Relaxed surfaces of RbKBeSiSe4 (F222)

Miller indices refer to the conventional cell with roughly a = 5.7 Å, b = 13.2 Å, c = 23.3 Å. A slab's termination, or an adsorbate's site, needn't be the most stable one. Unless it was free, the lattice is the bulk crystal's, which may come from another functional.

A (011) slab (4 Be, 4 K, 4 Rb, 16 Se and 4 Si atoms), relaxed in r2SCAN+rVV10:
32
Lattice="5.7162 0 0 0 13.3938 0 0 0 25.8822" pbc="T T F"
Rb 5.628 0.477 8.14
Se 5.634 4.035 8.312
K 1.483 7.217 8.335
Se 1.522 10.672 8.337
Se 2.773 1.752 9.556
Se 4.375 8.459 9.558
Si 1.355 3.474 9.965
Be 4.219 3.465 9.974
Si 0.075 10.174 10.005
Be 2.937 10.168 10.02
Se 2.783 5.151 10.509
Se 4.373 11.846 10.581
Se 5.658 2.871 11.636
Se 1.489 9.624 11.693
Rb 5.641 6.47 12.204
K 1.501 13.147 12.176
Rb 2.783 3.622 13.678
K 4.359 10.339 13.706
Se 4.347 0.467 14.189
Se 2.8 7.221 14.246
Se 1.515 11.64 15.301
Se 5.641 4.941 15.373
Be 1.36 6.626 15.908
Si 4.213 6.618 15.917
Be 0.079 13.318 15.863
Si 2.933 13.312 15.877
Se 1.517 1.632 16.324
Se 5.631 8.339 16.326
K 4.341 2.874 17.547
Se 4.381 12.813 17.545
Se 2.776 6.057 17.57
Rb 2.77 9.615 17.743

A (001) slab (2 Be, 2 K, 2 Rb, 8 Se and 2 Si atoms), relaxed in r2SCAN+rVV10 with the first 6 atoms held:
16
Lattice="5.7162 0 0 2.8581 6.6504 0 0 0 24.888" pbc="T T F"
Se 5.707 2.126 10.844
Se 2.867 4.524 10.844
Rb 2.858 0 11.152
K 4.287 3.325 13.79
Se 1.439 1.249 14.116
Se 7.135 5.402 14.116
Rb 0 0 8.002
Se 2.851 2.12 8.271
Se 5.724 4.531 8.271
Si 4.287 3.325 9.539
Be 1.429 3.325 9.564
Be 0 0 15.363
Si 2.858 0 15.385
Se 4.291 1.247 16.615
Se 4.284 5.404 16.615
K 1.429 3.325 16.767

A (133) slab (8 Be, 8 K, 8 Rb, 32 Se and 8 Si atoms), relaxed in r2SCAN+rVV10 with the first 30 atoms held:
64
Lattice="10.8512 0 0 -4.0759 12.7586 0 0 0 27.8714" pbc="T T F"
Se 8.086 7.95 11.605
Se 0.948 7.887 11.745
Rb 4.517 8.199 11.802
Be 0 0 11.94
Rb 2.258 4.56 12.079
Se 5.813 4.867 12.146
Se -1.296 4.813 12.266
Se 8.949 1.18 12.359
Se 1.902 1.094 12.55
K 5.426 1.434 12.589
Be 7.684 6.019 12.739
K -0.909 10.603 12.888
Se 2.63 10.948 12.916
Se 6.403 10.852 13.129
Si 4.517 12.037 13.537
Si 5.426 5.297 14.335
Se 3.569 6.507 14.797
Se 7.282 6.444 14.938
Rb 0 6.756 14.994
Be 2.258 11.316 15.133
Rb 8.593 3.117 15.272
Se 1.296 3.424 15.338
Se 5.038 3.37 15.458
Se 0.356 12.495 15.551
Se 4.161 12.409 15.742
K -3.167 12.75 15.781
Be 3.167 4.576 15.931
K 5.426 9.16 16.081
Se -1.887 9.505 16.109
Se 1.887 9.409 16.322
Se 5.512 9.225 8.208
Si 3.58 8.328 8.344
Se 1.712 9.449 8.375
Rb -1.874 9.728 8.668
Rb 6.621 5.644 8.924
Se -0.584 6.375 8.911
Se 6.636 2.272 9.034
Se 3.166 6.284 9.01
Be 4.711 1.606 9.215
Se 2.766 2.656 9.21
K 9.832 2.828 9.521
Be 1.256 7.491 9.514
K 3.567 12.054 9.681
Se -3.737 12.462 9.721
Se 0.065 12.302 9.958
Si 2.256 0.761 10.328
Si -0.922 6.734 11.129
Si 0.011 10.603 16.739
Si 0.925 3.788 17.555
Se -0.962 4.968 18.023
Se 2.793 4.937 18.138
Rb 6.348 5.246 18.261
Be -2.176 9.871 18.347
Rb 4.13 1.682 18.471
Se 0.474 1.849 18.625
Be 9.364 2.862 18.707
Se 6.75 11.086 18.771
K 3.38 11.643 18.841
Se 7.465 2.131 18.887
K 0.95 7.606 19.038
Se -0.297 10.9 18.97
Se 8.208 7.949 19.528
Si 6.331 9.055 19.467
Se 4.38 8.19 19.567

A (155) slab (10 Be, 10 K, 10 Rb, 40 Se and 10 Si atoms), relaxed in r2SCAN+rVV10 with the first 32 atoms held:
80
Lattice="13.3938 0 0 3.3021 15.4125 0 0 0 26.749" pbc="T T F"
Se 8.281 4.655 11.326
Se 10.527 1.54 11.453
Be 9.999 6.137 11.495
Rb 6.958 1.379 11.828
Se 1.599 5.972 11.929
Se 3.765 2.84 12
Si 3.302 7.462 12.03
Rb 13.04 13.546 12.232
K 13.678 2.699 12.376
Si 9.999 8.787 12.565
Se 9.471 13.401 12.614
Se 11.717 10.253 12.728
K 6.32 14.876 12.755
Be 3.302 10.112 13.101
Se 16.233 14.716 13.124
Se 5.005 11.62 13.209
Se 8.281 9.955 13.467
Se 10.527 6.84 13.594
Be 9.999 11.437 13.636
Rb 6.958 6.679 13.969
Se 3.765 8.14 14.141
Se 14.993 11.273 14.07
Si 3.302 12.762 14.171
Rb 9.738 3.433 14.373
K 13.678 7.999 14.517
Si 9.999 14.087 14.706
Se 6.169 3.289 14.755
Se 8.415 0.141 14.869
K 3.017 4.763 14.896
Be 0 0 15.242
Se 12.931 4.604 15.265
Se 1.703 1.508 15.35
Rb 13.046 2.896 8.099
Se 9.509 2.768 8.303
Se 15.042 15.014 8.436
Si 13.394 13.605 8.672
K 6.245 4.039 8.787
Se 2.88 4.102 8.849
Se 13.646 11.501 8.911
Se 4.94 0.848 9.018
Se 11.586 14.742 9.15
Be 10.011 0.869 9.335
Be 6.655 14.751 9.331
Se 6.711 12.72 9.535
Rb 9.931 11.685 9.722
Se 1.569 0.635 9.846
Si 3.284 2.129 9.891
Rb 13.051 8.218 10.171
K 3.575 12.787 10.218
Si 9.995 3.497 10.394
Se 9.511 8.097 10.454
Se 11.725 4.939 10.595
K 6.281 9.686 10.748
Be 3.314 4.82 10.949
Se 2.84 9.435 11.002
Se 5.018 6.325 11.097
Se 8.273 15.247 15.594
Se 10.517 12.128 15.725
Be 6.684 1.321 15.796
Rb 6.971 11.921 16.071
Se 11.673 1.176 16.17
Si 13.394 2.637 16.332
Se 3.722 13.447 16.299
K 13.658 13.303 16.428
Rb 9.697 8.791 16.585
Si 6.674 3.999 16.863
K 3.302 9.805 16.921
Se 8.352 5.532 16.997
Se 6.389 8.807 17.257
Be 13.41 5.261 17.395
Se 1.752 6.799 17.499
Be 6.51 6.781 17.463
Se 4.96 5.228 17.701
Se 13.123 10.042 17.727
Se 7.19 2.039 17.877
Si 13.349 7.938 18.006
Rb 3.704 1.971 18.12
Se 11.718 6.532 18.345
K 10.353 3.286 18.432
Se 13.81 3.353 18.444

A (111) slab (6 Be, 6 K, 6 Rb, 24 Se and 6 Si atoms), relaxed in r2SCAN+rVV10 with the first 22 atoms held:
48
Lattice="7.2386 0 0 1.1285 11.9189 0 0 0 31.0295" pbc="T T F"
Si 4.982 10.183 12.318
K 1.362 11.719 12.665
Se 3.274 8.788 12.834
Se 1.896 5.38 13.073
Rb 3.853 2.373 13.246
Si 7.472 3.935 13.599
Se 5.568 11.004 14.345
K 7.472 8.069 14.533
Se 5.81 5.013 14.694
Be 3.853 9.605 14.879
Se 0.774 2.281 15.048
Se 2.138 10.639 15.963
Be 6.344 3.356 16.16
Se 4.432 7.988 16.375
Rb 2.724 4.918 16.513
Se 4.675 1.908 16.702
Si 2.724 9.026 17.441
K 6.344 10.562 17.787
Se 1.017 7.631 17.957
Se 6.877 4.222 18.195
Rb 1.596 1.216 18.369
Si 5.215 2.778 18.721
Se 4.295 6.485 7.932
Rb 6.174 3.114 8.268
Si 2.757 5.391 8.916
Se 7.922 11.901 9.06
K 2.475 9.326 9.374
Se 0.791 6.156 9.496
Se 3.013 3.445 9.899
Be 6.439 11.037 10.117
Se 4.474 11.788 10.814
Be 1.313 4.498 11.053
Se 6.703 9.123 11.297
Rb 5.089 6.127 11.529
Se 6.931 3.056 11.586
K 5.074 6.817 19.486
Se 3.328 9.859 19.452
Se 3.547 3.829 19.839
Be 1.633 8.499 19.971
Se 5.732 1.115 20.166
Be 3.819 1.872 20.974
Se 7.148 9.587 21.043
Se 2.114 6.875 21.564
Rb 0.427 3.616 21.813
Si 7.365 7.652 22.049
Se 2.397 0.984 22.092
K 4.104 9.847 22.622
Se 5.764 6.608 22.989

A (123) slab (12 Be, 12 K, 12 Rb, 48 Se and 12 Si atoms), relaxed in r2SCAN+rVV10 with the first 36 atoms held:
96
Lattice="14.4459 0 0 -6.7857 16.173 0 0 0 27.453" pbc="T T F"
Se 0.15 13.046 11.733
Se 12.51 0.882 11.772
Se -1.858 10.149 11.936
Se 3.643 14.209 11.873
Se 8.721 1.325 12.413
Se -3.543 13.503 12.394
Rb 11.056 4.047 12.61
K -1.278 16.168 12.597
Be 10.616 0.117 12.774
Be 1.696 4.161 12.774
Si 7.223 8.204 12.774
Si -1.696 12.247 12.774
Rb 6.783 4.274 12.938
K 1.278 0.24 12.952
Se 3.555 2.896 13.141
Se 9.107 7.005 13.148
Se 1.846 6.268 13.625
Se 7.421 10.277 13.663
Se -0.162 3.371 13.828
Se 5.339 7.432 13.764
Se -1.846 6.725 14.286
Se 3.632 10.72 14.304
K 0.419 9.39 14.488
Rb 5.967 13.442 14.501
Si 8.919 1.426 14.666
Si 0 5.469 14.666
Be 5.527 9.513 14.666
Be -3.393 13.556 14.666
K -3.811 9.635 14.843
Rb 1.693 13.67 14.83
Se 10.803 0.227 15.039
Se -1.535 12.291 15.033
Se -3.243 15.663 15.517
Se 9.118 3.499 15.555
Se 7.036 0.654 15.656
Se -5.251 12.767 15.72
Se 3.606 10.742 7.937
Se -5.251 13.739 8.091
Rb 0.468 1.081 8.401
Se -0.179 11.085 8.602
Se 5.53 14.85 8.644
K 2.102 13.875 8.876
Se 6.926 0.192 9.003
Si 1.836 10.349 9.035
Se 12.508 4.37 9.091
K -2.208 14.097 9.101
Rb 9.996 1.66 9.212
Be 7.539 13.987 9.204
Si 10.791 5.604 9.41
Be 5.412 1.477 9.455
Se 5.352 3.648 9.876
Se 8.785 4.888 9.924
Se 10.884 7.735 9.877
Se 3.352 0.802 10.076
Rb 9.41 11.048 10.305
Se 1.587 4.152 10.503
Se 7.079 8.177 10.501
K 3.969 6.664 10.736
Si 3.452 2.92 10.867
Be 8.932 6.999 10.866
Be -0.087 10.972 10.875
Si 5.54 14.978 10.906
K -0.472 6.907 11.061
Se 1.805 9.502 11.078
Rb 5.061 11.075 11.12
Se 7.391 13.761 11.407
Se 7.543 16.169 15.963
K 2.145 2.583 16.216
Se 5.348 4.086 16.153
Rb 7.689 6.761 16.432
Be 7.259 2.72 16.517
Si -5.114 14.87 16.51
Be -1.677 6.677 16.572
Si 3.751 10.727 16.58
Se 0.116 5.413 16.936
Rb 3.249 6.902 16.88
Se 5.638 9.55 16.936
K 12.303 2.644 16.969
Se -1.504 8.814 17.434
Se 1.81 10.005 17.502
Se 3.82 12.825 17.46
Se 10.858 5.957 17.626
Si 10.943 8.11 17.99
Be 1.741 12.145 18.027
K -2.722 11.933 18.091
Be 7.378 16.042 18.162
Si 5.254 3.459 18.261
Se 9.267 9.4 18.285
Rb 2.561 15.886 18.35
Se 0.203 13.392 18.512
Rb -1.785 16.008 18.69
Se 7.245 2.733 18.809
Se -5.176 15.018 18.777
Se 12.527 0.269 19.278
Se 3.426 3.309 19.326
K 6.419 13.217 19.368

A (135) slab (8 Be, 8 K, 8 Rb, 32 Se and 8 Si atoms), relaxed in r2SCAN+rVV10 with the first 30 atoms held:
64
Lattice="10.8512 0 0 0.441 14.5559 0 0 0 26.3932" pbc="T T F"
K 9.942 10.137 11.2
Se 2.63 10.468 11.303
Si 5.426 4.643 11.448
Se 4.873 13.507 11.415
Se 6.403 10.327 11.49
Se 8.678 13.381 11.582
K 1.35 13.705 11.695
Rb 8.593 2.31 11.884
Se 1.296 2.595 12.016
Se 5.038 2.516 12.121
Si 4.517 11.394 12.147
Se 3.569 5.722 12.165
Se 7.282 5.63 12.287
Rb 10.851 5.922 12.411
Be 3.167 3.589 12.847
Be 2.258 10.34 13.546
K 5.426 8.029 13.998
Se 8.965 8.36 14.102
Si 0.909 2.535 14.246
Se 0.356 11.399 14.213
Se 1.887 8.219 14.288
Se 4.161 11.273 14.381
K 7.684 11.597 14.494
Rb 4.076 0.202 14.682
Se 7.63 0.487 14.814
Se 0.521 0.408 14.919
Si 10.851 9.286 14.945
Se 9.903 3.614 14.963
Se 2.765 3.522 15.086
Rb 6.334 3.814 15.209
Se 2.109 0.846 8.431
Be 0.192 0.09 8.472
Se 7.115 12.625 8.524
K 3.472 12.429 8.564
Se 9.076 1.085 8.678
Se 10.967 12.481 8.718
K 5.375 1.189 8.979
Rb 2.125 4.11 9.051
Si 9.942 6.822 9.079
Se 5.778 4.77 9.203
Se 1.025 7.726 9.171
Se 9.522 4.681 9.269
Si 9.039 13.522 9.322
Se 8.075 7.912 9.362
Rb 4.527 7.998 9.73
Be 7.616 5.741 10.02
Be 6.794 12.482 10.722
Be 9.488 1.435 15.675
Be 8.657 8.219 16.374
K 0.901 5.973 16.509
Se 6.735 9.312 17.043
Si 7.257 0.359 17.072
Se 8.192 6.083 17.102
Se 4.362 6.313 17.166
Se 10.539 9.092 17.19
K 3.365 9.826 17.233
Si 6.315 7.178 17.281
Rb 10.869 12.64 17.508
Se 7.254 12.767 17.654
Se 5.334 1.348 17.756
Se 9.142 1.328 17.872
Be 5.281 13.729 17.939
Rb 1.909 1.516 17.977
Se 3.379 12.944 17.983

A (103) slab (10 Be, 10 K, 10 Rb, 40 Se and 10 Si atoms), relaxed in r2SCAN+rVV10 with the first 24 atoms held:
80
Lattice="13.3008 0 0 0 14.4459 0 0 0 25.9361" pbc="T T F"
Se 2.126 4.017 11.043
Se 11.174 4.028 11.057
Se 1.249 11.203 11.07
Se 5.402 11.215 11.085
Se 4.524 1.935 12.578
Se 8.777 1.946 12.593
Se 7.899 9.207 12.566
Se 12.052 9.195 12.55
Rb 0 1.693 12.768
K 3.325 8.938 12.752
Be 3.325 3.83 12.968
Si 9.976 3.83 12.968
Be 0 11.053 12.968
Si 6.65 11.053 12.968
Rb 0 5.967 13.168
K 3.325 13.168 13.184
Se 8.777 5.714 13.343
Se 4.524 5.725 13.358
Se 7.899 12.899 13.37
Se 12.052 12.911 13.386
Se 2.126 3.643 14.893
Se 11.174 3.632 14.879
Se 1.249 10.903 14.867
Se 5.402 10.891 14.851
Se 0.189 5.79 7.375
Se 3.206 12.958 7.379
Se 7.201 5.656 7.608
Se 9.598 12.791 7.636
Rb 13.253 12.526 8.105
K 3.316 5.342 8.226
K 10.427 6.385 8.397
Rb 6.32 13.584 8.481
Rb 0.019 2.727 8.623
Be 3.095 0.078 8.675
Se 4.247 2.002 8.682
Se 8.804 2.026 8.74
Be 0.275 7.339 8.689
Si 6.826 7.428 8.743
Se 12.334 9.191 8.719
Si 9.896 0.135 8.77
Se 7.914 9.319 8.773
K 3.321 10.067 8.775
Se 5.267 7.49 10.276
Se 11.361 0.203 10.382
Se 1.91 0.216 10.512
Se 1.499 7.511 10.502
Si 3.238 2.063 10.724
Be 9.995 2.117 10.748
Si 0.088 9.291 10.733
Be 6.657 9.366 10.733
Rb 6.625 4.094 10.844
K 10.024 11.27 10.881
Rb 6.625 3.566 15.092
K 10.024 10.836 15.055
Be 9.995 5.543 15.188
Si 3.238 5.598 15.212
Be 6.657 12.741 15.203
Si 0.088 12.815 15.204
Se 1.499 0.149 15.434
Se 1.91 7.445 15.424
Se 11.361 7.457 15.554
Se 5.267 0.17 15.66
Si 6.826 0.232 17.193
Be 0.275 0.321 17.247
Se 8.804 5.634 17.196
Si 9.896 7.525 17.166
K 3.321 12.039 17.161
Se 7.914 12.787 17.163
Se 12.334 12.915 17.217
Rb 0.019 4.933 17.313
Se 4.247 5.658 17.254
Be 3.095 7.582 17.261
K 10.427 1.275 17.539
Rb 6.32 8.522 17.455
K 3.316 2.318 17.71
Rb 13.253 9.58 17.831
Se 7.201 2.005 18.328
Se 9.598 9.315 18.3
Se 0.189 1.87 18.561
Se 3.206 9.149 18.557

A (1 3 11) slab (12 Be, 12 K, 12 Rb, 48 Se and 12 Si atoms), relaxed in r2SCAN+rVV10 with the first 38 atoms held:
96
Lattice="10.8512 0 0 3.1404 22.5042 0 0 0 28.1204" pbc="T T F"
Se 12.105 15.953 11.789
Se 5.027 15.753 11.91
Be 5.399 17.998 12.013
Be 8.125 5.996 12.465
Se 8.527 8.23 12.628
Se 1.389 8.098 12.707
Rb 9.034 2.169 12.904
Rb 4.958 8.323 12.931
Si 3.14 16.498 12.918
Se 3.497 18.732 13.027
Se 1.737 2.384 13.133
Se 7.301 18.553 13.135
Se 5.479 2.272 13.201
Si 5.867 4.496 13.37
K 4.049 12.685 13.38
K 10.824 18.811 13.36
Se 7.588 12.954 13.599
Se 11.361 12.754 13.72
Be 11.733 14.998 13.823
Be 3.608 2.996 14.275
Se 4.01 5.23 14.438
Se 7.723 5.098 14.517
Rb 11.292 5.323 14.741
Si 9.475 13.498 14.727
Rb 7.657 21.674 14.714
Se 9.831 15.732 14.837
Se 2.784 15.553 14.945
Se 11.212 21.889 14.943
Se 4.103 21.776 15.011
Si 1.35 1.496 15.18
K 10.383 9.685 15.19
K 6.308 15.811 15.17
Se 3.071 9.954 15.409
Se 6.844 9.754 15.53
Be 7.216 11.998 15.632
Be 13.083 22.501 16.085
Se 10.344 2.23 16.248
Se 3.206 2.099 16.327
K 6.722 21.605 8.165
Se 10.282 21.961 8.207
Se 3.278 21.745 8.289
Be 0.682 1.332 8.855
Se 2.618 1.989 9.114
Si 9.074 0.017 9.244
Rb 7.372 7.818 9.276
Se 9.581 2.216 9.42
Se 10.78 8.535 9.537
Se 3.67 8.209 9.552
K 5.811 2.092 9.828
K 13.132 18.847 9.894
Se 5.8 18.899 9.979
Si 4.169 10.278 10.055
Se 9.592 18.736 10.089
Se 6.146 11.061 10.241
Be 9.976 20.999 10.21
Be 1.772 9.016 10.671
Rb 2.494 4.856 10.842
Se 2.371 11.238 10.837
Si 7.696 19.454 11.09
Rb 9.539 11.282 11.228
Se 9.943 5.317 11.34
Se 6.23 5.395 11.323
Se 11.871 21.586 11.305
Se 8.064 21.676 11.279
Si 10.384 7.514 11.529
K 4.621 21.932 11.529
K 8.525 15.917 11.686
Rb 6.825 2.159 16.545
Rb 3.032 18.589 16.532
Si 4.957 10.496 16.567
K 5.805 6.839 16.728
Se 5.371 12.699 16.704
Se 9.132 12.538 16.755
Se 10.387 18.791 16.771
Se 6.609 18.851 16.779
Si 10.786 21.006 16.994
K 2.065 13.168 17.142
Se 2.186 6.778 17.368
Be 2.747 9.008 17.456
Se 9.23 7.022 17.643
Be 8.495 19.457 17.878
Si 11.203 7.774 17.994
Se 8.907 21.704 18.045
Se 12.659 21.612 18.119
Rb 9.466 15.741 18.329
Rb 5.355 21.709 18.344
Se 11.669 9.848 18.502
Se 4.625 9.442 18.55
K 8.008 10.086 18.628
Se 5.808 15.703 18.59
Si 6.263 17.91 18.836
Se 12.774 15.807 18.968
Be 3.84 16.511 19.215
Se 4.347 18.594 19.847
Se 8.155 18.543 19.901
Rb 11.725 18.813 20.059

A (023) slab (10 Be, 10 K, 10 Rb, 40 Se and 10 Si atoms), relaxed in r2SCAN+rVV10 with the first 38 atoms held:
80
Lattice="5.7162 0 0 2.8581 30.6384 0 0 0 30.768" pbc="T T F"
Se 5.707 25.986 12.293
K 1.429 3.522 12.462
Se 1.419 0.028 12.724
Se 2.867 11.271 12.997
Rb 2.858 7.689 13.268
Se 7.155 15.887 13.352
Si 2.858 17.647 13.487
Be 5.716 17.647 13.487
Se 7.155 19.406 13.623
Rb 2.858 27.604 13.707
Se 2.867 24.022 13.978
Se 4.277 4.626 14.251
K 4.287 1.133 14.512
Se 5.707 9.307 14.682
Be 1.429 11.07 14.749
Si 4.287 11.07 14.749
Se 5.707 12.832 14.817
K 4.287 21.006 14.986
Se 4.277 17.513 15.247
Se 5.725 28.755 15.521
Rb 5.716 25.174 15.792
Se 1.439 2.733 15.876
Si 2.858 4.493 16.011
Be 5.716 4.493 16.011
Se 1.439 6.252 16.146
Rb 2.858 14.45 16.23
Se 2.867 10.869 16.501
Se 7.135 22.111 16.775
K 7.145 18.617 17.036
Se 2.849 26.792 17.205
Be 4.287 28.554 17.273
Si 7.145 28.554 17.273
Se 2.849 30.316 17.34
K 4.287 7.853 17.509
Se 4.277 4.359 17.771
Se 5.725 15.601 18.044
Rb 5.716 12.02 18.315
Se 4.297 20.217 18.399
Se 5.652 6.872 8.013
Rb 5.653 3.439 8.36
Se 1.474 0.311 9.215
Se 2.805 4.9 9.675
Si 1.401 6.682 9.694
Be 4.264 6.651 9.739
K 4.291 27.596 9.807
Se 2.843 8.43 9.867
Se 2.828 24.416 10.463
Si 0.018 0.184 10.943
Rb 2.826 20.938 10.907
Se 7.181 29.049 10.854
Be 2.881 0.181 10.967
Se 4.317 1.936 11.15
Rb 5.696 9.854 11.113
Se 5.732 6.458 11.502
Se 4.304 17.78 11.744
Se 5.682 22.457 12.16
Si 4.27 24.232 12.195
Be 7.135 24.218 12.208
K 4.262 14.504 12.383
Be 2.87 21.976 18.543
Rb 2.861 1.13 18.552
Si 5.73 21.965 18.559
Se 4.318 23.74 18.639
Se 5.703 28.356 19.013
Se 1.409 9.044 19.251
K 1.452 5.819 19.537
Se 2.837 13.632 19.658
K 7.141 25.199 19.694
Be 4.27 15.392 19.803
Si 7.126 15.384 19.822
Se 2.821 17.158 19.872
Se 7.178 21.845 20.294
Se 4.307 7.064 20.81
Be 2.877 8.84 21.015
Si 5.734 8.816 21.058
Se 4.326 10.594 21.137
Rb 5.681 18.675 21.117
Se 5.68 15.179 21.546
K 1.462 11.988 22.21
Se 1.486 8.648 22.738

A (023) slab (14 Be, 14 K, 14 Rb, 56 Se and 14 Si atoms), relaxed in r2SCAN+rVV10 with the first 38 atoms held:
112
Lattice="5.7162 0 0 2.8581 30.6384 0 0 0 35.8151" pbc="T T F"
Se 5.707 12.832 14.817
K 4.287 21.006 14.986
Se 4.277 17.513 15.247
Se 5.725 28.755 15.521
Rb 5.716 25.174 15.792
Se 1.439 2.733 15.876
Si 2.858 4.493 16.011
Be 5.716 4.493 16.011
Se 1.439 6.252 16.146
Rb 2.858 14.45 16.23
Se 2.867 10.869 16.501
Se 7.135 22.111 16.775
K 7.145 18.617 17.036
Se 2.849 26.792 17.205
Be 4.287 28.554 17.273
Si 7.145 28.554 17.273
Se 2.849 30.316 17.34
K 4.287 7.853 17.509
Se 4.277 4.359 17.771
Se 5.725 15.601 18.044
Rb 5.716 12.02 18.315
Se 4.297 20.217 18.399
Be 2.858 21.977 18.535
Si 5.716 21.977 18.535
Se 4.297 23.737 18.67
Rb 2.858 1.296 18.754
Se 5.725 28.353 19.025
Se 1.419 8.957 19.298
K 1.429 5.463 19.56
Se 2.849 13.638 19.729
Be 4.287 15.4 19.796
Si 7.145 15.4 19.796
Se 2.849 17.162 19.864
K 7.145 25.337 20.033
Se 7.135 21.843 20.294
Se 5.725 2.447 20.568
Rb 2.858 29.504 20.839
Se 4.297 7.063 20.923
Se 5.675 6.834 7.99
Rb 5.683 3.395 8.324
Se 1.56 0.293 9.171
Se 2.831 4.857 9.65
Si 1.423 6.637 9.672
Be 4.288 6.607 9.716
Se 2.864 8.387 9.85
K 4.379 27.577 9.791
Se 2.791 24.47 10.419
Se 7.269 29.009 10.797
Si 0.109 0.142 10.902
Be 2.972 0.139 10.919
Rb 2.769 20.979 10.886
Se 4.407 1.892 11.131
Rb 5.704 9.811 11.08
Se 5.753 6.407 11.479
Se 4.324 17.867 11.743
Se 5.642 22.463 12.069
Si 4.232 24.238 12.148
Be 7.092 24.227 12.161
K 1.495 3.462 12.443
K 4.289 14.565 12.398
Se 5.663 25.983 12.353
Se 4.378 30.586 12.671
Se 2.849 11.309 12.973
Rb 2.863 7.583 13.233
Se 7.175 15.936 13.372
Si 2.872 17.713 13.474
Be 5.733 17.71 13.494
Se 7.168 19.461 13.678
Rb 2.832 27.594 13.733
Se 2.821 23.973 13.906
Se 4.283 4.607 14.259
K 4.331 1.098 14.481
Se 5.693 9.319 14.637
Be 1.421 11.063 14.737
Si 4.274 11.077 14.73
Be 2.867 8.824 21.063
Si 5.73 8.81 21.073
Se 4.315 10.573 21.211
Rb 5.673 18.829 21.314
Se 5.717 15.227 21.542
Se 4.359 26.482 21.888
K 4.333 22.951 22.108
Se 2.847 0.452 22.17
Si 1.415 2.198 22.337
Be 4.279 2.207 22.322
Se 2.829 3.974 22.403
K 1.404 12.336 22.575
Se 1.438 8.64 22.837
Se 2.785 20.037 23.181
Rb 2.78 16.464 23.345
Se 7.242 24.526 23.413
Rb 5.695 5.418 23.601
Be 5.81 26.28 23.635
Si 2.947 26.274 23.652
Se 7.253 28.047 23.764
Se 5.69 1.97 24.064
Se 4.206 13.45 24.284
K 4.269 10.211 24.592
Se 5.619 18.027 24.744
K 4.381 29.478 24.727
Si 4.194 19.777 24.945
Be 7.053 19.783 24.932
Se 5.609 21.547 25.023
Se 4.396 26.114 25.384
Se 1.389 11.453 25.834
Be 5.675 13.231 26.047
Si 2.816 13.207 26.089
Se 1.406 14.982 26.173
Rb 2.749 23.043 26.235
Se 2.751 19.542 26.669
K 4.252 16.368 27.274
Se 4.284 13.021 27.767

A (137) slab (10 Be, 10 K, 10 Rb, 40 Se and 10 Si atoms), relaxed in r2SCAN+rVV10 with the first 26 atoms held:
80
Lattice="10.8512 0 0 4.9579 16.8972 0 0 0 27.3497" pbc="T T F"
Be 5.867 10.355 11.566
Se 2.615 3.477 11.796
Se 6.419 3.325 11.94
K 9.942 3.625 12.105
Si 2.258 1.271 12.168
Rb 6.775 6.712 12.814
Si 3.608 9.084 12.771
Se 10.33 6.971 12.992
Se 3.221 6.875 13.083
Be 0 0 13.374
K 8.125 14.543 13.437
Se 11.664 14.852 13.593
Se 12.603 10.03 13.657
Se 5.465 9.918 13.763
Se 4.586 14.683 13.754
Rb 9.034 10.186 13.933
Be 12.201 7.813 13.976
Se 8.949 0.934 14.207
Se 1.902 0.782 14.351
K 5.426 1.083 14.516
Si 13.551 15.626 14.579
Rb 2.258 4.169 15.225
Si 9.942 6.542 15.181
Se 5.813 4.429 15.403
Se 9.555 4.333 15.493
Be 11.292 14.355 15.784
Rb 5.081 11.513 8.071
Se 8.506 12.219 8.133
Se 12.276 11.931 8.236
Si 12.763 14.063 8.318
Se 14.732 14.885 8.362
K 1.192 2.901 8.818
Se 4.847 3.068 8.801
Se 10.949 15.157 8.834
Se 8.699 2.938 8.943
Be 9.205 5.117 9.08
Be 10.356 12.943 9.125
Se 11.123 5.863 9.172
Rb 7.3 15.267 9.222
Se 7.224 6.041 9.441
Si 6.765 3.846 9.729
K 3.521 6.07 9.812
Rb 11.105 9.031 10.268
Si 8.109 11.659 10.303
Se 3.973 9.517 10.573
Se 7.685 9.468 10.608
K 7.726 0.35 10.913
Be 4.534 2.567 10.948
Se 0.371 0.474 11.173
Se 6.251 12.599 11.225
Se 9.985 12.47 11.298
Se 4.149 0.317 11.354
Rb 13.56 12.687 11.603
K 3.631 12.069 15.71
Se 8.078 7.489 16.064
Se 10.94 12.123 16.115
Se 7.173 12.28 16.098
Se 11.804 7.382 16.183
Be 7.671 5.227 16.406
Rb 4.485 7.524 16.515
Se 9.456 15.253 16.699
Se 13.217 15.123 16.769
Si 9.083 13.064 17.045
K 6.129 15.689 16.985
Rb 8.644 1.638 17.618
Si 5.45 3.908 17.61
Se 5.026 1.694 17.823
K 9.887 9.534 17.936
Se 1.138 1.794 18.176
Be 3.041 2.57 18.265
Be 6.881 11.805 18.288
Se 3.519 4.748 18.468
Se 7.325 4.761 18.557
Rb 10.954 4.888 18.681
Se 6.311 9.609 18.678
Se 13.353 9.905 18.714
Si 4.465 10.722 18.977
Se 4.93 12.855 19.085
K 12.153 13.065 19.085
Se 8.788 12.462 19.219
